Relaxed surfaces of RhNbO4 (P-421m)

Miller indices refer to the conventional cell with roughly a = 4.7 Å, c = 6.0 Å. A slab's termination, or an adsorbate's site, needn't be the most stable one. Unless it was free, the lattice is the bulk crystal's, which may come from another functional.

A (110) slab (8 Nb, 32 O and 8 Rh atoms), relaxed in r2SCAN:
48
Lattice="5.9952 0 0 0 6.6892 0 0 0 27.5534" pbc="T T F"
O 5.302 1.672 7.265
O 2.309 1.672 7.473
Nb 3.89 1.672 8.41
O 3.697 3.757 8.615
O 3.697 6.276 8.615
Rh 0.738 1.672 8.697
O 0.842 3.678 8.688
O 0.842 6.355 8.688
Rh 5.279 5.017 8.832
Nb 2.195 5.017 8.998
O 5.127 1.672 9.991
O 2.264 1.672 10.053
O 2.229 5.017 10.844
O 5.123 5.017 10.764
Nb 2.145 1.672 11.91
Rh 5.257 1.672 11.978
O 0.788 0.312 12.063
O 3.697 0.341 12.106
O 0.788 3.033 12.063
O 3.697 3.003 12.106
Rh 0.682 5.017 12.127
Nb 3.853 5.017 12.293
O 2.263 5.017 13.397
O 5.227 5.017 13.556
O 5.227 1.672 13.998
O 2.263 1.672 14.156
Nb 3.853 1.672 15.261
Rh 0.682 1.672 15.427
O 3.697 3.686 15.448
O 3.697 6.348 15.448
O 0.788 3.656 15.49
O 0.788 6.377 15.49
Nb 2.145 5.017 15.643
Rh 5.257 5.017 15.575
O 2.229 1.672 16.71
O 5.123 1.672 16.789
O 2.264 5.017 17.501
O 5.127 5.017 17.562
Nb 2.195 1.672 18.556
Rh 5.279 1.672 18.721
O 0.842 0.334 18.866
O 3.697 0.413 18.938
O 3.697 2.932 18.938
O 0.842 3.011 18.866
Rh 0.738 5.017 18.856
Nb 3.89 5.017 19.144
O 2.309 5.017 20.08
O 5.302 5.017 20.288

A (110) slab (12 Nb, 48 O and 12 Rh atoms), relaxed in r2SCAN with the first 24 atoms held:
72
Lattice="5.9952 0 0 0 6.6892 0 0 0 34.2426" pbc="T T F"
O 2.279 1.672 14.142
O 5.184 1.672 14.079
Rh 0.715 1.672 15.449
Nb 3.851 1.672 15.449
O 0.811 3.647 15.449
O 3.717 3.71 15.449
Nb 2.144 5.017 15.449
Rh 5.281 5.017 15.449
O 3.717 6.324 15.449
O 0.811 6.387 15.449
O 2.279 1.672 16.756
O 5.184 1.672 16.819
O 5.184 5.017 17.424
O 2.279 5.017 17.486
O 0.811 0.302 18.794
O 3.717 0.365 18.794
Nb 2.144 1.672 18.794
Rh 5.281 1.672 18.794
O 0.811 3.042 18.794
O 3.717 2.98 18.794
Rh 0.715 5.017 18.794
Nb 3.851 5.017 18.794
O 2.279 5.017 20.101
O 5.184 5.017 20.163
O 5.296 1.672 7.318
O 2.306 1.672 7.521
Nb 3.885 1.672 8.467
O 3.704 3.767 8.613
O 3.704 6.267 8.613
Rh 0.741 1.672 8.747
O 0.847 3.672 8.697
O 0.847 6.362 8.697
Rh 5.288 5.017 8.796
Nb 2.19 5.017 8.978
O 5.124 1.672 10.043
O 2.271 1.672 10.11
O 5.133 5.017 10.714
O 2.224 5.017 10.832
Nb 2.121 1.672 12.001
Rh 5.232 1.672 12.045
O 0.761 0.31 12.086
O 3.685 0.324 12.11
O 0.761 3.034 12.086
O 3.685 3.021 12.11
Rh 0.669 5.017 12.102
Nb 3.862 5.017 12.198
O 2.247 5.017 13.387
O 5.207 5.017 13.495
O 5.207 1.672 20.747
O 2.247 1.672 20.856
Nb 3.862 1.672 22.045
Rh 0.669 1.672 22.14
O 3.685 3.668 22.133
O 3.685 6.365 22.133
O 0.761 3.655 22.156
Nb 2.121 5.017 22.241
Rh 5.232 5.017 22.198
O 0.761 6.379 22.156
O 2.224 1.672 23.411
O 5.133 1.672 23.528
O 2.271 5.017 24.133
O 5.124 5.017 24.199
Nb 2.19 1.672 25.265
Rh 5.288 1.672 25.447
O 0.847 0.327 25.546
O 0.847 3.018 25.546
Rh 0.741 5.017 25.496
O 3.704 0.422 25.629
O 3.704 2.923 25.629
Nb 3.885 5.017 25.776
O 2.306 5.017 26.722
O 5.296 5.017 26.924
